Relaxed structures from a DFT study of an O vacancy holding one H in amorphous InGaZnO4 (cooled at 270 K/ps)

They can include metastable forms and reference structures, such as a clean host or a free molecule. Learned potentials proposed many of the starting structures, and made any amorphous part.

A periodic cell (24 Ga, 1 H, 24 In, 95 O and 24 Zn atoms, charge -1), relaxed in HSE06:
168
Lattice="12.9558 0 0 0 12.9558 0 0 0 12.9558" pbc="T T T"
O 4.519 4.449 0.105
Ga 10.135 5.04 0.384
O 9.446 6.722 0.355
Zn 4.556 11.893 0.365
O 10.602 1.201 0.622
Zn 4.44 2.106 0.639
Zn 7.564 3.407 0.688
Ga 1.85 10.792 0.809
Ga 5.22 6.047 0.853
O 5.993 10.571 0.924
Zn 12.366 0.081 1.15
O 9.491 9.749 1.073
O 7.872 12.773 1.053
O 2.548 1.448 1.231
O 11.703 4.515 1.211
O 3.698 7.049 1.243
O 9.336 3.674 1.322
In 0.376 5.77 1.427
O 1.774 4.236 1.546
O 12.201 7.614 1.47
O 4.883 0.285 1.688
Zn 9.906 8.021 1.682
O 0.336 11.382 1.668
O 6.135 2.583 1.759
Ga 10.948 2.756 1.796
O 12.636 1.852 1.869
O 3.183 10.317 1.984
Zn 9.142 11.363 1.957
Ga 6.6 0.749 2.12
Ga 1.315 2.556 2.074
O 6.094 5.444 2.345
H 10.561 12.157 2.381
Zn 3.75 8.4 2.566
Ga 6.183 10.266 2.761
Zn 3.245 0.605 2.939
O 5.671 8.553 2.935
Ga 5.643 3.824 3.135
O 0.986 6.427 3.341
O 7.854 10.785 3.294
O 10.332 7.487 3.424
O 10.549 2.259 3.533
Zn 10.672 0.367 3.579
O 3.898 3.915 3.625
Zn 6.152 6.863 3.711
In 12.38 7.776 3.654
In 0.251 10.894 3.674
O 7.203 0.677 3.839
Zn 2.674 5.499 3.794
Ga 3.353 10.792 3.816
O 1.618 2.065 3.854
O 5.092 11.332 3.866
O 2.083 12.083 4.029
O 4.335 1.392 4.351
O 6.921 3.56 4.427
O 3.03 9.071 4.353
O 12.277 12.556 4.53
O 4.357 6.529 4.629
Ga 7.847 2.004 4.944
Ga 3.063 2.715 4.89
O 7.576 6.672 4.933
Ga 8.387 11.237 4.958
O 9.504 12.723 5.112
Zn 11.084 3.017 5.235
In 9.343 7.715 5.208
In 5.527 12.92 5.246
In 0.819 0.739 5.442
O 9.379 9.793 5.517
O 2.333 4.463 5.561
Ga 4.005 8.111 5.581
In 8.107 4.801 5.667
O 9.172 2.951 5.802
O 11.577 7.752 5.767
Zn 12.346 9.534 5.826
O 12.136 4.384 6.183
O 7.062 11.613 6.182
O 11.833 1.459 6.324
Zn 3.969 5.446 6.311
O 5.337 9.163 6.291
Ga 10.923 12.802 6.307
O 6.8 1.409 6.427
O 2.378 1.706 6.361
O 9.759 5.941 6.399
O 4.209 12.269 6.737
Ga 0.953 4.562 6.803
Ga 11.576 6.14 6.837
O 11.429 11.096 6.829
O 3.164 7.146 6.889
O 0.916 9.523 6.977
O 0.389 6.263 7.393
O 8.418 8.176 7.446
Ga 6.593 8.444 7.467
O 0.93 12.619 7.528
O 4.812 4.354 7.607
O 7.378 4.58 7.558
In 9.788 9.842 7.568
In 7.775 12.806 7.678
O 9.785 0.49 7.846
In 4.69 10.643 7.846
In 1.596 7.882 7.933
In 2.979 0.527 8.01
Zn 10.57 2.337 7.979
In 6.216 2.688 7.979
O 1.708 3.758 8.245
Zn 8.854 6.283 8.208
O 5.659 7.067 8.187
In 0.011 10.725 8.37
O 11.393 9.21 8.689
O 4.331 1.967 8.849
O 10.758 6.432 8.831
O 3.366 9.323 8.788
O 6.327 9.751 8.766
Ga 0.114 0.587 8.918
Ga 6.271 5.415 8.858
O 8.795 11.149 8.872
O 12.169 2.122 9.079
O 9.754 3.709 9.056
O 6.935 0.904 9.186
In 3.543 3.97 9.207
O 3.982 12.043 9.461
O 11.915 12.217 9.572
In 4.195 7.582 9.661
O 1.697 1.032 9.805
O 7.76 6.14 9.782
O 2.079 7.128 9.798
O 6.473 3.593 9.876
Ga 10.884 4.886 9.909
Zn 7.814 9.747 9.947
In 9.906 12.648 9.89
In 0.785 3.135 10.038
Ga 10.972 7.988 9.962
O 4.76 5.592 10.11
O 1.047 10.543 10.141
O 12.651 4.87 10.202
In 5.197 0.676 10.387
In 3.019 10.51 10.598
In 8.433 3.353 10.728
O 9.294 8.36 10.689
O 2.308 4.409 10.833
Ga 0.882 6.142 10.78
O 10.088 1.437 10.978
O 12.336 7.383 11.029
Zn 12.662 11.341 11.279
Zn 5.613 4.424 11.475
O 9.997 4.714 11.507
O 4.09 8.823 11.482
In 8.065 6.681 11.745
O 3.961 1.667 11.781
O 7.413 9.851 11.802
O 11.416 10.004 11.77
O 8.968 12.051 11.769
O 5.767 12.281 11.81
Zn 11.816 1.615 11.892
In 1.976 0.922 12.044
O 0.542 2.51 12.001
Zn 9.522 9.823 12.135
O 7.749 2.011 12.211
O 7.382 4.705 12.226
O 0.056 12.897 12.274
O 2.785 11.767 12.452
Ga 9.086 0.831 12.581
O 1.422 6.323 12.575
Zn 5.796 9.015 12.613
Ga 7.24 11.556 12.557
Zn 2.589 4.515 12.731
O 6.229 7.162 12.716
Zn 2.787 7.82 12.674
In 12.536 8.592 12.68
O 1.497 9.266 12.839

A periodic cell (24 Ga, 24 In, 96 O and 24 Zn atoms), relaxed in r2SCAN:
168
Lattice="12.9558 0 0 0 12.9558 0 0 0 12.9558" pbc="T T T"
Zn 4.82 12.178 0.022
O 4.597 4.399 0.101
In 12.515 8.468 0.221
O 9.18 6.92 0.29
Zn 0.07 0.496 0.484
Ga 10.276 5.422 0.591
Ga 2.089 10.659 0.619
O 9.85 1.74 0.738
O 8.82 9.969 0.827
O 5.85 10.356 0.932
O 0.538 11.644 0.901
O 2.165 1.047 1.069
O 11.645 3.956 1.081
Ga 5.04 5.914 1.124
O 11.77 6.646 1.139
O 7.819 12.618 1.053
In 0.376 5.251 1.336
O 1.747 3.777 1.434
O 3.496 6.869 1.425
Zn 7.501 4.306 1.452
O 5.007 0.047 1.717
Zn 9.164 8.266 1.664
O 6.369 2.537 1.861
Ga 10.317 2.971 2.026
O 9.298 4.538 1.951
Ga 6.646 0.693 2.138
O 12.437 1.432 2.088
O 3.026 10.118 2.078
Ga 1.162 2.22 2.178
Zn 9.071 11.423 2.152
O 12.624 9.041 2.256
O 6.054 5.205 2.501
Zn 3.434 0.553 2.669
Zn 3.604 8.287 2.705
In 12.578 11.033 2.673
Ga 6.047 10.11 2.798
O 10.741 11.934 2.762
O 5.59 8.343 2.905
O 0.808 6.076 3.234
In 12.047 7.369 3.29
O 9.958 7.722 3.259
Zn 11.22 0.666 3.438
Ga 5.538 3.342 3.402
O 7.775 10.547 3.363
O 10.079 2.248 3.706
O 3.819 3.92 3.7
Zn 6.057 6.714 3.849
O 7.27 0.516 3.85
O 1.541 1.967 3.929
Zn 2.565 5.439 3.885
Ga 3.224 10.741 3.855
O 5.03 11.164 3.932
O 2.41 12.348 3.868
O 4.54 1.597 4.187
O 7.13 3.391 4.453
O 2.992 9.02 4.51
O 4.24 6.443 4.728
O 0.047 11.233 4.658
Ga 8.14 1.814 4.918
Ga 2.985 2.636 4.902
O 7.527 6.559 5.018
Ga 8.173 11.083 5.054
In 9.24 7.719 5.22
In 5.478 12.907 5.162
In 1.088 0.174 5.339
Zn 11.142 2.78 5.34
O 11.923 0.866 5.402
O 11.804 7.733 5.37
O 9.175 12.636 5.525
Zn 12.461 9.665 5.631
O 2.327 4.361 5.704
In 8.22 4.705 5.698
Ga 3.979 8.025 5.708
O 9.211 9.726 5.746
O 12.277 4.156 6.021
O 9.313 2.807 6.154
O 9.947 5.916 6.195
Ga 11.758 6.008 6.283
O 5.449 8.951 6.288
O 6.806 11.516 6.252
O 6.849 1.374 6.359
O 2.404 1.552 6.362
Zn 3.958 5.318 6.404
Ga 10.839 12.656 6.356
O 4.033 12.19 6.558
O 0.885 9.419 6.949
Ga 0.978 4.332 6.96
O 11.333 11.003 6.952
O 3.206 7.037 7.104
O 0.264 6.069 7.371
In 7.96 12.789 7.467
O 7.568 4.761 7.646
O 8.49 7.95 7.6
Ga 6.675 8.331 7.577
In 4.802 10.617 7.62
O 0.878 12.532 7.571
O 4.9 4.257 7.67
In 9.722 9.729 7.824
O 10.04 0.538 7.899
In 1.424 7.729 7.855
In 6.33 2.602 7.959
In 3.059 0.426 8.061
Zn 10.31 2.455 8.094
O 5.708 6.994 8.328
In 0.018 10.653 8.35
Zn 8.837 6.104 8.437
O 1.746 3.779 8.526
O 3.41 9.318 8.682
O 6.365 9.779 8.678
O 12.213 2.099 8.793
O 11.502 9.094 8.755
O 4.5 1.777 8.91
Ga 6.229 5.309 8.899
O 8.739 11.254 8.913
Ga 0.072 0.478 8.998
O 7.296 0.927 9.079
O 9.674 3.743 9.311
O 10.575 6.355 9.279
In 3.676 3.687 9.388
O 4.229 12.004 9.377
In 4.019 7.467 9.502
O 1.895 6.994 9.742
O 6.435 3.589 9.831
O 11.931 12.165 9.845
O 1.709 0.885 9.859
In 9.896 12.755 9.952
O 7.608 6.036 10.148
Ga 11.039 7.945 10.083
Zn 7.227 10.543 10.148
O 1.154 10.601 10.101
In 0.652 2.931 10.167
Ga 10.823 4.829 10.245
O 4.543 5.493 10.167
In 5.712 0.544 10.395
O 12.648 4.733 10.546
In 3.186 10.464 10.46
O 9.52 8.667 10.758
In 8.263 3.223 10.911
Ga 0.7 6.252 10.887
O 9.788 1.532 11.104
O 2.521 3.183 11.176
O 12.329 7.471 11.297
Zn 12.769 10.996 11.311
O 3.96 8.602 11.418
O 6.199 11.739 11.523
Zn 5.863 5.21 11.591
In 8.001 7.404 11.62
O 7.144 9.337 11.702
O 9.013 11.912 11.753
In 2.499 1.091 11.903
O 7.205 1.549 11.892
O 12.919 1.728 11.949
O 10.128 4.411 11.908
O 4.55 1.195 12.024
Zn 9.79 10.093 12.035
Zn 11.148 2.526 12.345
O 3.021 11.656 12.28
O 7.218 4.169 12.506
O 1.557 5.959 12.515
O 11.613 10.166 12.453
Ga 8.719 0.711 12.597
Zn 2.759 7.611 12.709
Zn 5.476 8.801 12.661
Zn 2.734 4.264 12.771
O 6.03 6.904 12.8
O 1.515 9.08 12.806
Zn 5.743 2.63 12.858
Ga 7.359 10.95 12.871

A periodic cell (24 Ga, 1 H, 24 In, 95 O and 24 Zn atoms, charge +1), relaxed in r2SCAN:
168
Lattice="12.9558 0 0 0 12.9558 0 0 0 12.9558" pbc="T T T"
O 4.399 4.338 0.161
Zn 4.606 11.906 0.37
Ga 10.154 5.294 0.46
O 9.22 6.858 0.528
Zn 4.434 2.229 0.682
Zn 7.649 3.384 0.825
Ga 1.962 10.773 0.835
O 5.953 10.539 0.948
Ga 5.11 5.932 0.977
O 7.686 12.745 1.051
O 2.506 1.494 1.247
O 9.511 3.705 1.199
Zn 12.377 0.01 1.42
O 10.29 0.087 1.448
O 12.436 2.11 1.426
O 1.706 4.249 1.441
In 0.608 5.998 1.402
O 3.587 6.963 1.378
O 12.406 7.893 1.369
O 9.789 9.851 1.381
O 11.703 4.983 1.453
O 0.428 11.293 1.627
O 4.844 0.348 1.656
O 6.191 2.598 1.835
In 11.874 9.934 1.806
Zn 9.527 8.03 1.949
Ga 1.233 2.587 2.026
Ga 11.095 3.277 2.044
O 3.236 10.305 2.046
Zn 9.041 11.579 1.974
Ga 6.542 0.763 2.19
O 6.093 5.39 2.434
Zn 3.738 8.399 2.643
Ga 6.106 10.286 2.81
Zn 3.299 0.644 2.918
O 5.682 8.534 2.953
Ga 5.669 3.761 3.259
O 7.843 10.775 3.264
H 12.2 12.74 3.268
O 1.016 6.385 3.411
Zn 10.815 0.603 3.521
O 10.175 7.183 3.464
O 10.642 2.526 3.612
O 3.891 3.961 3.612
O 1.478 2.172 3.82
Zn 6.16 6.857 3.762
In 12.235 7.437 3.796
O 12.24 9.518 3.796
O 7.221 0.637 3.89
Zn 2.744 5.572 3.86
Ga 3.212 10.833 3.864
O 5.021 11.356 3.896
O 2.219 12.335 4.05
O 4.409 1.519 4.313
O 3.03 9.097 4.427
O 7.063 3.469 4.474
O 4.37 6.568 4.692
Ga 3.024 2.757 4.855
Ga 8.405 11.257 4.92
O 9.589 12.748 4.943
Ga 7.938 1.892 5.072
O 7.518 6.65 5.057
In 1.018 0.541 5.326
In 9.318 7.686 5.317
In 5.499 12.943 5.26
Zn 11.243 2.969 5.368
O 9.361 9.8 5.525
O 2.38 4.503 5.597
Ga 4.036 8.165 5.648
O 11.988 1.091 5.744
In 8.122 4.752 5.723
Zn 12.271 9.683 5.672
O 11.533 7.7 5.844
O 9.3 2.8 6.036
O 7.125 11.624 6.187
O 2.409 1.707 6.319
O 12.169 4.353 6.26
Zn 4.018 5.482 6.367
O 9.75 5.842 6.439
O 5.367 9.22 6.364
Ga 10.777 12.838 6.387
O 6.831 1.368 6.516
Ga 0.992 4.565 6.816
O 11.406 11.17 6.809
O 4.264 12.319 6.811
Ga 11.562 6.109 6.909
O 0.805 9.547 6.903
O 3.215 7.179 6.98
O 0.388 6.23 7.467
O 8.464 8.163 7.494
Ga 6.636 8.482 7.515
O 0.938 12.575 7.494
O 4.885 4.372 7.634
In 9.761 9.909 7.582
O 7.473 4.555 7.671
In 7.71 12.704 7.82
O 9.765 0.524 7.887
Zn 10.243 2.467 7.948
In 1.543 7.929 7.874
In 4.695 10.673 7.937
In 2.957 0.55 8.024
In 6.256 2.67 8.057
O 1.743 3.71 8.228
Zn 8.792 6.234 8.229
O 5.707 7.071 8.186
In 12.952 10.706 8.397
O 12.083 2.145 8.726
O 11.35 9.253 8.708
Ga 0.032 0.588 8.804
O 10.709 6.35 8.809
O 3.309 9.373 8.798
O 6.416 9.808 8.825
O 4.338 1.963 8.875
Ga 6.263 5.415 8.908
O 8.845 11.199 9.001
In 3.565 3.97 9.208
O 7.001 0.922 9.314
O 9.714 3.615 9.361
O 3.892 12.057 9.523
In 4.169 7.579 9.579
O 11.929 12.231 9.645
O 2.063 7.178 9.742
O 1.584 1.035 9.776
In 0.716 3.071 9.923
O 7.734 6.176 9.852
Ga 10.908 7.929 9.855
O 6.432 3.59 9.973
Ga 10.838 4.915 10.032
O 4.747 5.593 10.136
Zn 7.865 9.749 10.079
In 9.955 12.745 10.059
O 12.592 4.765 10.333
O 0.925 10.456 10.255
In 5.183 0.647 10.414
Ga 0.962 6.04 10.661
In 2.956 10.436 10.68
O 2.251 4.521 10.752
O 12.349 7.332 10.781
O 9.394 8.438 10.78
In 8.343 3.408 10.925
O 4.213 8.768 11.432
Zn 12.684 11.464 11.416
O 10.471 1.272 11.526
Zn 5.517 4.424 11.546
O 9.898 5.066 11.596
O 5.768 12.149 11.737
O 4.011 1.722 11.798
In 7.966 6.67 11.825
O 9.013 11.968 11.865
O 0.872 2.636 11.987
O 7.547 9.737 11.991
In 2.078 0.866 12.054
Zn 12.146 1.776 12.264
In 0.01 8.456 12.316
Zn 9.684 9.801 12.272
O 8 1.959 12.394
O 7.295 4.656 12.356
O 11.657 10.101 12.402
O 0.132 0.031 12.481
O 1.358 6.562 12.463
O 2.845 11.806 12.467
Zn 2.426 4.132 12.609
Ga 7.225 11.502 12.57
Zn 3.01 7.758 12.659
Zn 5.804 8.958 12.697
O 1.823 9.327 12.672
O 6.099 7.073 12.819
Ga 9.237 0.668 12.881

A periodic cell (24 Ga, 1 H, 24 In, 95 O and 24 Zn atoms, charge +1), relaxed in HSE06:
168
Lattice="12.9558 0 0 0 12.9558 0 0 0 12.9558" pbc="T T T"
O 4.397 4.344 0.158
Zn 4.606 11.92 0.376
Ga 10.147 5.289 0.457
O 9.218 6.854 0.513
Zn 4.436 2.216 0.682
Zn 7.663 3.371 0.815
Ga 1.957 10.765 0.828
Ga 5.103 5.941 0.968
O 5.951 10.545 0.952
O 7.688 12.754 1.049
O 2.51 1.495 1.241
O 9.51 3.723 1.225
Zn 12.389 0 1.419
O 10.295 0.081 1.439
O 12.441 2.12 1.41
O 1.689 4.246 1.43
O 11.699 4.985 1.437
In 0.593 5.987 1.4
O 3.598 6.984 1.368
O 12.398 7.884 1.367
O 9.813 9.848 1.39
O 0.419 11.267 1.618
O 4.852 0.357 1.668
O 6.2 2.605 1.84
In 11.884 9.913 1.819
Zn 9.531 8.017 1.939
Ga 1.236 2.583 2.016
Ga 11.104 3.284 2.035
O 3.229 10.315 2.045
Zn 9.04 11.573 1.963
Ga 6.549 0.77 2.198
O 6.074 5.407 2.428
Zn 3.754 8.415 2.643
Ga 6.106 10.299 2.812
Zn 3.294 0.651 2.928
O 5.69 8.55 2.968
Ga 5.668 3.782 3.248
O 7.839 10.787 3.266
H 12.243 12.779 3.262
O 0.995 6.373 3.4
Zn 10.809 0.607 3.496
O 10.183 7.2 3.467
O 10.676 2.531 3.6
O 3.897 3.955 3.631
O 1.496 2.161 3.807
Zn 6.158 6.864 3.768
In 12.233 7.429 3.802
O 12.256 9.496 3.798
O 7.222 0.667 3.9
Zn 2.732 5.563 3.871
Ga 3.21 10.838 3.861
O 5.018 11.363 3.9
O 2.213 12.33 4.061
O 4.403 1.503 4.334
O 3.038 9.109 4.431
O 7.037 3.512 4.487
O 4.363 6.578 4.694
Ga 3.025 2.747 4.858
Ga 8.42 11.246 4.919
O 9.643 12.686 4.908
O 7.54 6.647 5.039
Ga 7.885 1.94 5.08
In 1.018 0.543 5.321
In 9.324 7.678 5.316
In 5.501 12.939 5.267
Zn 11.233 2.957 5.367
O 9.339 9.777 5.546
O 2.368 4.493 5.599
Ga 4.035 8.173 5.649
In 8.118 4.766 5.741
Zn 12.281 9.667 5.678
O 11.999 1.081 5.755
O 11.534 7.683 5.836
O 9.28 2.811 6.016
O 7.152 11.663 6.176
O 2.4 1.698 6.318
O 12.157 4.347 6.269
Zn 4 5.483 6.363
O 9.743 5.854 6.449
O 5.36 9.217 6.383
Ga 10.787 12.819 6.371
O 6.809 1.393 6.525
Ga 0.978 4.559 6.814
O 11.406 11.154 6.81
O 4.286 12.324 6.831
Ga 11.556 6.103 6.91
O 0.801 9.524 6.928
O 3.215 7.186 6.976
O 0.383 6.227 7.452
O 8.451 8.173 7.515
Ga 6.628 8.5 7.54
O 0.945 12.566 7.495
O 4.875 4.382 7.643
In 9.761 9.904 7.587
O 7.453 4.57 7.672
In 7.719 12.725 7.814
O 9.772 0.516 7.87
In 1.544 7.905 7.868
In 4.688 10.674 7.945
In 2.958 0.55 8.017
Zn 10.259 2.447 7.976
In 6.228 2.676 8.066
O 1.734 3.72 8.229
Zn 8.785 6.255 8.243
O 5.712 7.099 8.242
In 12.953 10.698 8.396
O 12.099 2.129 8.737
O 11.342 9.255 8.709
Ga 0.049 0.576 8.807
O 10.705 6.349 8.82
O 3.328 9.37 8.813
O 6.425 9.854 8.813
O 4.319 1.973 8.879
Ga 6.255 5.419 8.915
O 8.857 11.214 8.987
In 3.551 3.976 9.198
O 6.957 0.912 9.289
O 9.72 3.608 9.374
O 3.886 12.056 9.523
In 4.154 7.576 9.6
O 11.94 12.221 9.636
O 2.057 7.168 9.733
O 1.594 1.038 9.765
In 0.718 3.069 9.916
O 7.735 6.153 9.875
Ga 10.906 7.933 9.858
O 6.434 3.589 9.968
Ga 10.839 4.915 10.037
O 4.734 5.586 10.131
Zn 7.868 9.774 10.079
In 9.978 12.716 10.055
O 0.943 10.474 10.235
O 12.593 4.761 10.323
In 5.166 0.635 10.401
O 2.246 4.521 10.743
Ga 0.957 6.037 10.663
In 2.956 10.44 10.671
O 12.346 7.335 10.783
O 9.396 8.453 10.777
In 8.334 3.432 10.915
O 4.194 8.773 11.435
Zn 12.698 11.45 11.416
O 10.502 1.216 11.513
Zn 5.514 4.431 11.542
O 9.903 5.047 11.6
O 5.77 12.176 11.747
O 4.014 1.7 11.798
In 7.952 6.655 11.836
O 9.008 11.962 11.859
In 2.087 0.861 12.047
O 0.884 2.62 11.963
O 7.536 9.755 11.986
Zn 12.166 1.75 12.265
In 12.945 8.44 12.328
Zn 9.689 9.806 12.273
O 8.057 1.975 12.38
O 7.292 4.651 12.356
O 11.662 10.09 12.393
O 0.163 0.017 12.484
O 1.339 6.555 12.467
O 2.846 11.793 12.466
Zn 2.425 4.125 12.602
Ga 7.218 11.513 12.57
Zn 2.982 7.767 12.663
Zn 5.802 8.966 12.684
O 1.79 9.323 12.674
O 6.1 7.075 12.81
Ga 9.256 0.655 12.864

A periodic cell (24 Ga, 1 H, 24 In, 95 O and 24 Zn atoms, charge +1), relaxed in r2SCAN:
168
Lattice="12.9558 0 0 0 12.9558 0 0 0 12.9558" pbc="T T T"
O 4.569 4.396 0.151
Zn 4.585 11.985 0.341
Ga 10.208 5.228 0.432
O 9.431 6.885 0.39
Zn 4.765 2.277 0.517
O 10.394 1.325 0.71
Zn 7.613 3.536 0.776
Ga 1.98 10.74 0.827
O 5.955 10.611 0.948
Ga 5.236 6.019 0.983
O 7.873 12.8 1.092
H 10.585 0.564 1.301
O 2.115 1.136 1.334
O 9.387 3.845 1.329
O 11.743 4.7 1.331
O 3.663 6.97 1.341
Zn 0.203 0.223 1.415
In 0.529 5.833 1.428
O 9.706 9.844 1.38
O 1.839 4.188 1.453
O 12.316 7.861 1.49
O 4.871 0.461 1.602
O 0.49 11.328 1.692
O 6.261 2.629 1.832
O 12.531 1.988 1.942
Ga 10.906 2.951 1.945
Zn 9.666 7.975 1.896
In 11.771 10.144 1.877
O 3.253 10.284 2.036
Ga 6.604 0.777 2.182
Ga 1.288 2.617 2.169
Zn 9.212 11.619 2.227
O 6.177 5.424 2.44
Zn 3.735 8.379 2.651
Ga 6.085 10.299 2.808
Zn 3.317 0.643 2.908
O 5.677 8.541 2.931
Ga 5.755 3.792 3.268
O 7.792 10.789 3.305
O 1.028 6.327 3.386
O 10.213 7.16 3.46
Zn 10.569 0.317 3.571
O 10.326 2.27 3.569
O 3.991 3.981 3.673
In 12.282 7.491 3.746
Zn 6.177 6.895 3.789
O 12.283 9.572 3.798
O 7.194 0.608 3.889
O 1.614 2.201 3.931
Zn 2.775 5.559 3.883
Ga 3.188 10.829 3.852
O 4.985 11.381 3.87
O 2.196 12.328 4.046
O 4.411 1.492 4.317
O 7.152 3.419 4.44
O 3.012 9.094 4.42
O 4.378 6.593 4.698
Ga 3.127 2.772 4.929
Ga 8.067 1.822 5.028
Ga 8.282 11.215 4.993
O 7.543 6.635 5.056
Zn 11.215 2.88 5.186
O 9.345 12.795 5.215
In 9.337 7.677 5.288
In 5.489 12.943 5.268
In 1.101 0.551 5.386
O 11.954 0.846 5.364
O 9.337 9.802 5.52
O 2.425 4.498 5.624
In 8.168 4.719 5.68
Ga 4.021 8.184 5.654
Zn 12.29 9.675 5.674
O 11.553 7.704 5.813
O 9.362 2.796 6.048
O 12.186 4.237 6.148
O 5.384 9.208 6.348
O 6.987 11.567 6.259
O 2.465 1.728 6.403
Zn 4.038 5.518 6.396
O 9.785 5.819 6.409
Ga 10.787 12.809 6.402
O 6.861 1.388 6.474
Ga 0.991 4.473 6.791
Ga 11.585 6.06 6.811
O 11.408 11.143 6.813
O 4.215 12.305 6.802
O 0.802 9.513 6.923
O 3.193 7.202 6.978
O 0.383 6.164 7.374
O 8.473 8.135 7.466
Ga 6.645 8.432 7.494
O 0.921 12.598 7.498
O 4.862 4.35 7.638
O 7.454 4.572 7.605
In 9.768 9.862 7.571
In 7.745 12.778 7.735
O 9.817 0.546 7.881
Zn 10.282 2.511 7.909
In 1.498 7.867 7.874
In 4.754 10.678 7.913
In 6.259 2.684 8.021
In 2.992 0.546 8.083
O 5.665 7.026 8.094
Zn 8.829 6.177 8.206
O 1.74 3.728 8.272
In 0.009 10.714 8.387
O 12.125 2.146 8.636
Ga 0.038 0.582 8.847
O 10.732 6.422 8.79
O 11.345 9.314 8.772
O 3.327 9.403 8.787
O 4.359 1.979 8.932
Ga 6.268 5.423 8.862
O 6.36 9.677 8.876
O 8.785 11.18 8.919
O 9.704 3.785 9.183
In 3.56 3.982 9.24
O 7.016 0.947 9.271
In 4.186 7.624 9.542
O 3.978 12.073 9.544
O 2.078 7.135 9.735
O 11.917 12.233 9.665
O 1.603 1.028 9.796
O 7.725 6.239 9.805
O 6.459 3.657 9.916
Ga 10.938 7.948 9.876
In 9.901 12.693 9.941
In 0.682 3.075 9.951
Ga 10.878 4.959 9.973
O 4.728 5.639 10.118
Zn 7.847 9.77 10.069
O 12.642 4.841 10.18
O 0.961 10.497 10.221
In 5.231 0.693 10.441
Ga 0.977 6.046 10.705
In 2.978 10.47 10.652
In 8.402 3.443 10.815
O 2.247 4.438 10.846
O 12.358 7.353 10.849
O 9.396 8.449 10.782
O 10.085 1.484 11.079
O 4.193 8.792 11.445
Zn 12.667 11.355 11.411
Zn 5.63 4.574 11.491
O 9.992 4.901 11.57
In 8.049 6.76 11.774
O 9.009 12.039 11.833
O 5.865 12.287 11.826
O 3.94 1.726 11.85
In 1.966 0.924 12.039
Zn 11.81 1.558 12.026
O 0.497 2.529 11.952
O 7.556 9.776 11.985
O 7.646 2.091 12.266
O 7.389 4.776 12.274
Zn 9.666 9.746 12.321
O 0.014 12.941 12.403
O 1.357 6.492 12.531
In 12.88 8.377 12.49
O 11.64 10.081 12.486
O 2.822 11.807 12.453
Ga 8.924 0.844 12.555
Zn 2.639 4.324 12.682
Zn 2.988 7.779 12.675
Zn 5.795 9.015 12.681
O 1.745 9.289 12.706
Ga 7.274 11.504 12.661
O 6.202 7.155 12.82
